Relaxed structures from a DFT study of interstitial H at the C core of the Frank partial of vacancy type in SiC (P63mc)

They can include metastable forms and reference structures, such as a clean host or a free molecule. Learned potentials proposed many of the starting structures, and made any amorphous part.

The defect in the dipole's cell (C360HSi360, charge +1), relaxed in r2SCAN:
721
Lattice="15.9459 -19.0004 0.0069 16.0182 19.0004 0.1043 0 0 12.3107" pbc="T T T"
C 15.936 -9.071 0.031
Si 19.471 -8.425 0.05
C 14.196 -6.488 0.049
C 21.251 -8.984 0.053
C 19.48 -6.54 0.072
Si 15.982 -5.927 0.068
Si 21.236 -5.859 0.075
C 16.03 -4.057 0.104
C 21.253 -3.995 0.095
C 10.712 -3.716 0.064
Si 17.794 -3.435 0.11
Si 12.553 -3.339 0.102
C 8.982 2.875 0.134
Si 21.249 3.987 0.147
C 10.692 5.612 0.119
Si 7.119 5.779 0.064
C 21.276 5.848 0.106
C 16.01 5.929 0.124
Si 12.463 6.38 0.119
Si 17.771 6.568 0.115
C 7.125 7.676 0.064
C 12.47 8.257 0.097
C 17.768 8.46 0.09
Si 10.664 8.694 0.087
Si 15.992 9.075 0.09
C 10.665 10.572 0.065
C 17.871 -1.563 0.15
C 12.689 -1.513 0.185
Si 10.981 -0.875 0.234
Si 16.132 -0.934 0.16
Si 21.358 -0.912 0.151
C 16.123 0.93 0.193
Si 14.388 1.551 0.206
Si 19.539 1.551 0.222
C 14.293 3.41 0.162
C 19.492 3.421 0.156
Si 10.741 3.754 0.156
Si 16.033 4.056 0.153
C 11.032 0.915 0.29
C 21.276 0.917 0.304
Si 9.216 1.027 0.398
Si 6.333 -0.303 1.11
C 4.481 -0.412 1.324
C 25.259 0.462 1.346
C 8.004 -3.353 1.403
C 2.612 -2.923 1.442
Si 4.428 -2.388 1.421
Si 0.789 0.327 1.421
C 16.786 -16.75 1.469
C 18.619 -14.192 1.523
C 13.234 -14.037 1.5
Si 15.031 -13.485 1.514
C 15.043 -11.568 1.543
C 9.732 -11.101 1.518
Si 13.286 -10.822 1.536
C 7.947 -8.395 1.5
Si 11.516 -8.152 1.538
C 6.166 -5.692 1.476
Si 7.977 -5.259 1.461
Si 24.228 -1.101 1.539
C 30.897 -0.305 1.535
Si 27.186 0.533 1.478
C 6.353 2.628 1.531
Si 2.662 2.887 1.472
Si 20.398 -13.486 1.552
C 20.399 -11.567 1.577
Si 18.604 -10.984 1.564
C 18.596 -9.088 1.582
C 13.267 -8.931 1.554
C 23.925 -8.735 1.602
Si 16.828 -8.451 1.578
Si 22.118 -8.295 1.598
C 16.843 -6.563 1.604
C 22.118 -6.429 1.611
C 11.521 -6.269 1.556
Si 18.609 -5.931 1.614
Si 13.341 -5.833 1.591
Si 23.866 -5.705 1.601
C 18.646 -4.06 1.643
C 13.398 -3.983 1.637
C 23.844 -3.886 1.598
Si 15.183 -3.417 1.649
Si 20.396 -3.401 1.642
Si 9.825 -3.025 1.605
Si 25.498 -2.972 1.593
C 29.112 -2.931 1.566
H 6.663 1.563 1.627
C 27.367 2.521 1.562
Si 29.187 3.028 1.574
Si 8.09 3.436 1.645
Si 23.877 3.799 1.577
C 8.05 5.294 1.624
C 23.933 5.645 1.588
Si 25.754 6.001 1.601
Si 9.794 6.133 1.649
Si 20.415 6.503 1.643
C 9.803 8.003 1.63
Si 7.984 8.392 1.608
C 15.124 8.423 1.635
C 20.417 8.386 1.621
Si 23.995 8.715 1.608
Si 13.331 8.945 1.632
Si 18.654 9.07 1.625
C 13.32 10.844 1.608
C 18.64 10.969 1.606
Si 11.512 11.305 1.603
Si 22.203 11.397 1.602
Si 16.855 11.625 1.604
C 11.497 13.219 1.59
C 16.836 13.548 1.582
Si 13.218 14.09 1.581
Si 18.63 14.149 1.576
Si 14.971 16.756 1.553
C 15.275 -1.553 1.697
C 20.49 -1.541 1.684
Si 13.549 -0.916 1.723
Si 18.731 -0.936 1.694
Si 16.958 1.562 1.731
C 11.68 3.323 1.706
C 16.895 3.438 1.696
C 22.093 3.359 1.69
Si 13.414 3.992 1.697
Si 18.641 4.054 1.691
C 13.373 5.843 1.664
C 18.64 5.929 1.658
Si 15.127 6.537 1.659
C 9.946 -1.19 1.799
C 13.562 0.926 1.754
C 18.694 0.928 1.751
Si 11.825 1.508 1.803
Si 22.167 1.514 1.881
C 8.752 -0.093 2.031
C 7.302 -0.629 2.595
Si 24.479 1.275 2.832
Si 7.193 -2.581 2.917
C 1.728 -0.324 2.946
Si 3.57 0.308 2.925
C 14.042 -16.69 3.004
Si 15.872 -16.094 3.014
C 15.914 -14.17 3.048
Si 12.382 -13.297 3.044
Si 8.85 -7.862 3.04
C 8.836 -5.963 3.02
Si 5.311 -4.978 3.01
C 5.345 -3.029 2.969
C 28.062 -0.268 3.039
C 3.596 2.247 3
Si 17.71 -13.548 3.066
C 17.718 -11.63 3.096
C 12.384 -11.384 3.071
Si 15.941 -10.965 3.088
Si 21.26 -10.865 3.128
Si 10.638 -10.573 3.06
C 15.935 -9.071 3.109
C 21.251 -8.983 3.132
C 10.602 -8.681 3.07
Si 14.179 -8.365 3.101
Si 19.471 -8.424 3.128
Si 24.8 -8.032 3.143
C 14.196 -6.487 3.127
C 24.801 -6.163 3.14
Si 15.982 -5.927 3.146
Si 10.665 -5.58 3.094
Si 26.522 -5.263 3.135
C 10.709 -3.713 3.143
Si 22.991 -3.312 3.137
C 26.494 -3.334 3.128
Si 28.158 -2.331 3.1
C 23.155 -1.417 3.111
Si 29.96 0.358 3.071
Si 5.376 3.018 3.083
C 24.699 3.093 3.094
Si 26.544 3.325 3.111
C 5.368 4.938 3.105
C 26.602 5.247 3.135
Si 23.074 6.325 3.139
C 7.125 7.68 3.149
C 23.077 8.2 3.145
C 10.665 10.572 3.145
C 21.303 10.838 3.144
C 15.974 10.979 3.148
Si 14.175 11.553 3.143
Si 19.536 11.573 3.142
C 14.148 13.495 3.123
C 19.526 13.495 3.119
Si 15.927 14.185 3.118
C 15.904 16.117 3.095
Si 17.723 16.746 3.086
C 19.48 -6.539 3.15
Si 21.236 -5.859 3.154
C 16.03 -4.057 3.182
C 21.253 -3.994 3.173
Si 17.794 -3.435 3.188
Si 12.55 -3.338 3.18
C 17.871 -1.562 3.228
Si 16.132 -0.934 3.238
Si 21.358 -0.912 3.229
C 8.994 2.884 3.196
C 14.293 3.41 3.24
C 19.492 3.421 3.234
Si 10.744 3.758 3.234
Si 21.249 3.987 3.224
Si 16.033 4.056 3.231
C 10.694 5.615 3.196
Si 7.119 5.787 3.157
C 21.276 5.848 3.184
C 16.01 5.929 3.202
Si 12.463 6.381 3.199
Si 17.771 6.568 3.194
C 12.47 8.258 3.176
C 17.768 8.46 3.169
Si 10.665 8.694 3.168
Si 21.321 8.947 3.156
Si 15.992 9.076 3.169
C 12.686 -1.512 3.262
Si 10.976 -0.874 3.311
C 16.122 0.93 3.27
Si 14.387 1.551 3.283
Si 19.539 1.551 3.3
C 11.03 0.916 3.363
C 21.275 0.917 3.382
Si 9.215 1.034 3.461
Si 6.325 0.231 4.301
C 4.487 -0.365 4.419
C 25.259 0.462 4.423
C 16.783 -16.751 4.546
Si 7.974 -5.247 4.543
C 8.002 -3.34 4.49
C 2.627 -2.907 4.519
Si 4.452 -2.32 4.497
Si 0.788 0.326 4.5
C 18.617 -14.193 4.602
C 13.234 -14.037 4.578
Si 15.03 -13.486 4.592
Si 20.395 -13.48 4.645
C 15.042 -11.568 4.621
C 9.731 -11.101 4.595
Si 18.603 -10.983 4.644
Si 13.286 -10.822 4.614
C 13.267 -8.93 4.632
C 7.946 -8.394 4.579
Si 11.516 -8.151 4.616
C 11.521 -6.268 4.633
C 6.166 -5.687 4.555
C 29.111 -2.931 4.644
Si 24.228 -1.101 4.617
C 30.896 -0.305 4.612
Si 27.186 0.533 4.555
C 6.344 2.301 4.553
C 27.367 2.521 4.639
Si 2.659 2.884 4.552
Si 14.97 16.755 4.631
C 20.396 -11.564 4.663
C 18.596 -9.087 4.661
C 23.926 -8.737 4.682
Si 16.828 -8.451 4.656
Si 22.119 -8.296 4.676
C 16.843 -6.563 4.682
C 22.118 -6.43 4.689
Si 18.61 -5.932 4.693
Si 13.341 -5.833 4.669
Si 23.866 -5.705 4.68
C 18.646 -4.06 4.721
C 13.397 -3.983 4.715
C 23.844 -3.886 4.676
Si 15.183 -3.417 4.727
Si 20.396 -3.401 4.72
Si 9.82 -3.017 4.686
Si 25.498 -2.972 4.67
Si 29.187 3.028 4.652
Si 8.042 3.325 4.712
Si 23.878 3.799 4.654
C 8.029 5.232 4.699
C 23.933 5.645 4.666
C 13.373 5.842 4.742
C 18.64 5.929 4.736
Si 25.754 6.001 4.678
Si 9.782 6.109 4.727
Si 15.127 6.536 4.737
Si 20.415 6.504 4.721
C 9.798 7.99 4.707
Si 7.984 8.389 4.689
C 15.124 8.422 4.713
C 20.417 8.386 4.699
Si 23.994 8.716 4.686
Si 13.331 8.944 4.71
Si 18.655 9.071 4.704
C 13.32 10.844 4.687
C 18.641 10.971 4.685
Si 11.512 11.304 4.682
Si 22.203 11.402 4.681
Si 16.857 11.629 4.682
C 11.497 13.219 4.668
C 16.841 13.553 4.66
Si 13.217 14.09 4.659
Si 18.636 14.165 4.654
C 15.274 -1.553 4.775
C 20.49 -1.541 4.761
Si 13.548 -0.916 4.8
Si 18.73 -0.936 4.771
C 13.56 0.926 4.83
C 18.694 0.928 4.829
Si 16.957 1.562 4.809
C 11.68 3.322 4.784
C 16.895 3.438 4.774
C 22.093 3.358 4.768
Si 13.413 3.991 4.775
Si 18.641 4.054 4.769
C 9.94 -1.181 4.877
Si 11.822 1.507 4.88
Si 22.167 1.514 4.959
C 8.753 -0.066 5.109
C 7.274 -0.559 5.669
Si 24.479 1.275 5.909
C 5.345 -3.009 6.043
Si 7.178 -2.518 5.974
C 1.717 -0.326 6.029
Si 3.557 0.307 5.997
C 14.042 -16.691 6.082
Si 15.871 -16.095 6.092
C 15.913 -14.171 6.126
Si 17.709 -13.551 6.144
Si 12.382 -13.297 6.122
C 12.384 -11.384 6.148
Si 10.638 -10.572 6.137
C 10.602 -8.681 6.148
Si 8.849 -7.859 6.118
C 8.836 -5.959 6.096
Si 5.312 -4.959 6.085
C 28.061 -0.268 6.117
Si 29.96 0.357 6.149
C 3.585 2.239 6.079
Si 5.399 2.917 6.114
C 17.716 -11.633 6.174
Si 15.941 -10.966 6.166
Si 21.264 -10.87 6.207
C 15.936 -9.071 6.187
C 21.253 -8.986 6.211
Si 14.179 -8.365 6.179
Si 19.473 -8.427 6.206
Si 24.8 -8.033 6.221
C 14.197 -6.488 6.205
C 19.481 -6.541 6.228
C 24.802 -6.164 6.218
Si 15.983 -5.927 6.224
Si 21.236 -5.86 6.231
Si 10.664 -5.577 6.171
Si 26.522 -5.263 6.213
C 10.709 -3.71 6.22
Si 22.991 -3.312 6.214
C 26.494 -3.334 6.206
Si 28.158 -2.331 6.178
C 23.155 -1.417 6.188
C 24.699 3.093 6.172
Si 26.544 3.325 6.189
C 5.382 4.88 6.162
C 26.602 5.247 6.213
Si 7.118 5.758 6.227
Si 23.074 6.325 6.216
C 7.126 7.663 6.223
C 23.076 8.2 6.223
C 17.768 8.461 6.247
Si 10.662 8.688 6.244
Si 21.321 8.949 6.234
Si 15.992 9.076 6.247
C 10.665 10.568 6.222
C 21.303 10.84 6.221
C 15.975 10.98 6.225
Si 14.175 11.553 6.221
Si 19.538 11.579 6.219
C 14.148 13.495 6.201
C 19.529 13.502 6.196
Si 15.928 14.186 6.196
C 15.904 16.117 6.172
Si 17.724 16.748 6.161
C 16.03 -4.057 6.26
C 21.253 -3.995 6.251
Si 17.794 -3.435 6.266
Si 12.55 -3.337 6.257
C 17.871 -1.563 6.305
C 12.686 -1.511 6.34
Si 16.131 -0.934 6.316
Si 21.358 -0.912 6.306
C 16.121 0.93 6.347
C 8.985 2.869 6.276
C 14.292 3.409 6.319
C 19.492 3.421 6.312
Si 10.735 3.751 6.31
Si 21.249 3.987 6.302
Si 16.032 4.056 6.309
C 10.689 5.608 6.273
C 21.276 5.848 6.262
C 16.01 5.929 6.28
Si 12.46 6.378 6.276
Si 17.771 6.568 6.271
C 12.469 8.256 6.253
Si 10.977 -0.871 6.388
C 11.035 0.917 6.445
Si 14.386 1.55 6.361
Si 19.538 1.551 6.377
C 21.275 0.917 6.459
Si 9.218 1.027 6.542
Si 6.347 0.234 7.371
C 4.49 -0.359 7.496
C 25.259 0.462 7.501
C 16.783 -16.752 7.625
C 6.166 -5.681 7.63
Si 7.972 -5.234 7.614
C 7.999 -3.322 7.555
C 2.628 -2.904 7.597
Si 4.453 -2.311 7.569
Si 0.785 0.325 7.578
Si 27.186 0.533 7.633
C 6.347 2.288 7.641
Si 2.661 2.882 7.628
C 18.618 -14.197 7.678
C 13.233 -14.037 7.656
Si 15.03 -13.486 7.669
Si 20.406 -13.511 7.709
C 15.042 -11.569 7.699
C 20.402 -11.583 7.734
C 9.731 -11.101 7.673
Si 18.607 -10.991 7.72
Si 13.286 -10.822 7.692
C 18.599 -9.092 7.738
C 13.267 -8.93 7.71
Si 16.83 -8.454 7.733
C 7.945 -8.394 7.655
Si 11.516 -8.15 7.693
C 11.522 -6.267 7.709
Si 13.342 -5.833 7.745
Si 25.497 -2.972 7.748
C 29.111 -2.932 7.721
Si 24.227 -1.101 7.695
C 30.893 -0.306 7.691
C 27.366 2.521 7.717
Si 29.187 3.027 7.73
Si 23.878 3.799 7.732
C 23.933 5.645 7.743
C 11.497 13.217 7.745
C 16.842 13.554 7.738
Si 13.218 14.089 7.736
Si 18.637 14.168 7.73
Si 14.97 16.755 7.708
C 23.926 -8.741 7.758
Si 22.12 -8.297 7.753
C 16.845 -6.565 7.759
C 22.119 -6.431 7.767
Si 18.61 -5.932 7.77
Si 23.867 -5.705 7.757
C 18.646 -4.061 7.798
C 13.398 -3.983 7.792
C 23.844 -3.886 7.754
Si 15.183 -3.417 7.804
Si 20.396 -3.401 7.798
Si 9.818 -3.014 7.761
C 20.489 -1.541 7.839
Si 18.73 -0.936 7.849
Si 8.037 3.314 7.79
C 22.093 3.358 7.845
Si 18.641 4.053 7.846
C 8.029 5.222 7.777
C 13.371 5.841 7.819
C 18.64 5.929 7.813
Si 25.754 6.001 7.756
Si 9.779 6.103 7.804
Si 15.126 6.536 7.814
Si 20.415 6.504 7.798
C 9.798 7.985 7.785
Si 7.983 8.382 7.764
C 15.123 8.422 7.79
C 20.417 8.386 7.776
Si 23.994 8.716 7.763
Si 13.33 8.943 7.787
Si 18.655 9.072 7.78
C 13.32 10.843 7.764
C 18.641 10.972 7.761
Si 11.512 11.303 7.758
Si 22.203 11.406 7.756
Si 16.858 11.63 7.759
C 15.274 -1.553 7.852
Si 13.548 -0.916 7.877
C 13.562 0.926 7.91
C 18.694 0.928 7.906
Si 16.957 1.562 7.886
C 11.676 3.321 7.861
C 16.894 3.438 7.851
Si 13.41 3.99 7.852
C 9.945 -1.181 7.957
Si 11.824 1.506 7.96
Si 22.167 1.514 8.037
C 8.758 -0.072 8.193
C 7.278 -0.563 8.755
Si 7.178 -2.521 9.044
Si 24.479 1.275 8.987
C 5.346 -3.011 9.12
C 1.718 -0.326 9.107
Si 3.56 0.306 9.066
C 14.042 -16.691 9.16
Si 15.872 -16.095 9.169
C 15.914 -14.171 9.204
Si 17.71 -13.552 9.22
Si 12.382 -13.297 9.199
C 12.384 -11.384 9.226
Si 15.941 -10.967 9.243
Si 10.638 -10.573 9.215
C 10.602 -8.681 9.225
Si 8.85 -7.861 9.192
C 8.838 -5.962 9.166
Si 10.665 -5.579 9.247
Si 5.313 -4.96 9.16
C 28.061 -0.268 9.195
Si 29.959 0.357 9.227
C 3.587 2.237 9.159
Si 5.402 2.913 9.19
C 24.699 3.093 9.249
C 5.383 4.876 9.242
Si 17.724 16.748 9.236
C 17.717 -11.634 9.251
Si 21.265 -10.874 9.278
C 15.936 -9.072 9.264
C 21.253 -8.989 9.286
Si 14.179 -8.366 9.256
Si 19.473 -8.428 9.283
Si 24.8 -8.034 9.297
C 14.197 -6.488 9.282
C 19.481 -6.542 9.305
C 24.802 -6.164 9.295
Si 15.983 -5.928 9.301
Si 21.236 -5.86 9.308
Si 26.522 -5.263 9.29
C 16.03 -4.057 9.337
C 21.253 -3.995 9.328
C 10.711 -3.712 9.295
Si 17.794 -3.435 9.343
Si 12.552 -3.338 9.334
Si 22.991 -3.312 9.292
C 26.494 -3.334 9.284
Si 28.158 -2.331 9.255
C 23.155 -1.417 9.266
Si 26.544 3.325 9.266
C 26.602 5.247 9.291
Si 7.118 5.755 9.302
C 21.276 5.848 9.339
Si 23.074 6.325 9.294
Si 17.77 6.568 9.348
C 7.127 7.661 9.3
C 23.076 8.2 9.3
C 12.469 8.255 9.331
C 17.768 8.46 9.323
Si 10.662 8.687 9.321
Si 21.321 8.948 9.31
Si 15.992 9.076 9.324
C 10.665 10.567 9.299
C 21.303 10.84 9.297
C 15.975 10.98 9.302
Si 14.175 11.553 9.298
Si 19.538 11.578 9.296
C 14.148 13.495 9.278
C 19.529 13.501 9.274
Si 15.928 14.186 9.272
C 15.904 16.117 9.25
C 17.871 -1.563 9.383
C 12.688 -1.512 9.418
Si 16.132 -0.934 9.393
Si 21.358 -0.912 9.384
C 16.122 0.93 9.426
Si 14.387 1.55 9.439
C 8.984 2.865 9.358
C 14.292 3.409 9.396
C 19.492 3.421 9.389
Si 10.734 3.75 9.388
Si 21.249 3.987 9.38
Si 16.032 4.056 9.386
C 10.688 5.607 9.351
C 16.01 5.929 9.357
Si 12.46 6.378 9.353
Si 10.979 -0.874 9.466
C 11.036 0.915 9.527
C 21.275 0.917 9.537
Si 19.538 1.551 9.455
Si 9.219 1.024 9.62
Si 6.348 0.227 10.433
C 8.01 -3.352 10.616
Si 4.451 -2.32 10.64
C 4.495 -0.364 10.57
C 25.259 0.462 10.579
C 16.785 -16.752 10.704
C 13.234 -14.037 10.733
Si 15.03 -13.486 10.747
C 7.946 -8.394 10.732
C 6.167 -5.689 10.706
Si 7.977 -5.257 10.686
C 2.628 -2.907 10.675
Si 0.786 0.325 10.655
Si 27.186 0.533 10.711
C 6.351 2.286 10.733
Si 2.663 2.882 10.704
C 18.619 -14.196 10.756
Si 20.4 -13.494 10.779
C 15.042 -11.568 10.776
C 20.399 -11.572 10.806
C 9.731 -11.101 10.75
Si 18.605 -10.986 10.795
Si 13.286 -10.823 10.769
C 18.597 -9.089 10.815
C 13.267 -8.931 10.787
C 23.926 -8.738 10.834
Si 16.829 -8.452 10.81
Si 22.119 -8.297 10.83
Si 11.516 -8.151 10.77
C 16.844 -6.564 10.837
C 22.118 -6.431 10.844
C 11.522 -6.269 10.787
Si 18.61 -5.932 10.847
Si 13.342 -5.833 10.823
Si 23.866 -5.705 10.834
C 23.844 -3.886 10.831
Si 9.827 -3.025 10.838
Si 25.498 -2.973 10.825
C 29.111 -2.932 10.799
Si 24.227 -1.101 10.772
C 30.895 -0.305 10.769
C 27.367 2.521 10.795
Si 29.187 3.028 10.808
Si 23.878 3.799 10.81
C 23.933 5.645 10.821
Si 25.754 6.001 10.834
Si 7.984 8.387 10.838
Si 23.995 8.715 10.84
C 13.32 10.843 10.841
C 18.641 10.97 10.838
Si 11.512 11.304 10.835
Si 22.203 11.399 10.833
Si 16.857 11.629 10.836
C 11.497 13.218 10.822
C 16.841 13.553 10.815
Si 13.217 14.09 10.813
Si 18.636 14.164 10.807
Si 14.97 16.755 10.785
C 18.646 -4.06 10.875
C 13.398 -3.984 10.869
Si 15.184 -3.417 10.882
Si 20.396 -3.401 10.875
C 15.275 -1.553 10.93
C 20.49 -1.541 10.917
Si 18.73 -0.936 10.927
Si 8.041 3.319 10.872
C 11.677 3.322 10.939
C 16.895 3.438 10.928
C 22.093 3.358 10.923
Si 13.412 3.991 10.93
Si 18.641 4.053 10.924
C 8.03 5.227 10.856
C 13.372 5.842 10.896
C 18.64 5.929 10.891
Si 9.781 6.107 10.882
Si 15.127 6.536 10.891
Si 20.415 6.503 10.876
C 9.798 7.988 10.864
C 15.123 8.422 10.867
C 20.417 8.386 10.853
Si 13.331 8.944 10.864
Si 18.654 9.071 10.857
C 9.948 -1.19 11.037
Si 13.549 -0.916 10.955
C 13.563 0.926 10.989
C 18.694 0.928 10.984
Si 11.825 1.507 11.038
Si 16.957 1.562 10.964
Si 22.167 1.514 11.114
C 8.758 -0.098 11.286
C 7.288 -0.639 11.787
Si 7.189 -2.622 12.111
Si 3.563 0.304 12.129
Si 24.479 1.275 12.065
C 14.043 -16.69 12.237
Si 15.872 -16.094 12.247
C 8.837 -5.965 12.248
Si 5.31 -4.987 12.238
C 5.34 -3.036 12.196
C 1.724 -0.326 12.184
C 3.597 2.238 12.242
Si 5.392 2.969 12.249
C 15.914 -14.17 12.281
Si 17.711 -13.549 12.297
Si 12.382 -13.297 12.277
C 17.717 -11.631 12.328
C 12.385 -11.384 12.303
Si 15.941 -10.966 12.321
Si 10.638 -10.573 12.293
C 10.603 -8.682 12.303
Si 14.179 -8.366 12.334
Si 8.851 -7.864 12.271
Si 10.666 -5.582 12.326
Si 28.158 -2.331 12.333
C 23.155 -1.417 12.344
C 28.061 -0.268 12.272
Si 29.96 0.358 12.305
C 24.699 3.093 12.327
Si 26.544 3.325 12.344
C 5.375 4.911 12.31
Si 15.927 14.184 12.349
C 15.903 16.116 12.327
Si 17.722 16.745 12.311
Si 21.262 -10.867 12.355
Si 24.8 -8.032 12.374
C 24.801 -6.163 12.372
Si 26.522 -5.263 12.368
Si 22.991 -3.312 12.37
C 26.494 -3.334 12.361
C 26.602 5.247 12.368
Si 23.074 6.325 12.371
C 23.077 8.2 12.378
Si 21.321 8.946 12.388
C 21.303 10.837 12.375
C 15.974 10.979 12.379
Si 14.175 11.553 12.375
Si 19.535 11.571 12.373
C 14.148 13.495 12.355
C 19.524 13.493 12.351
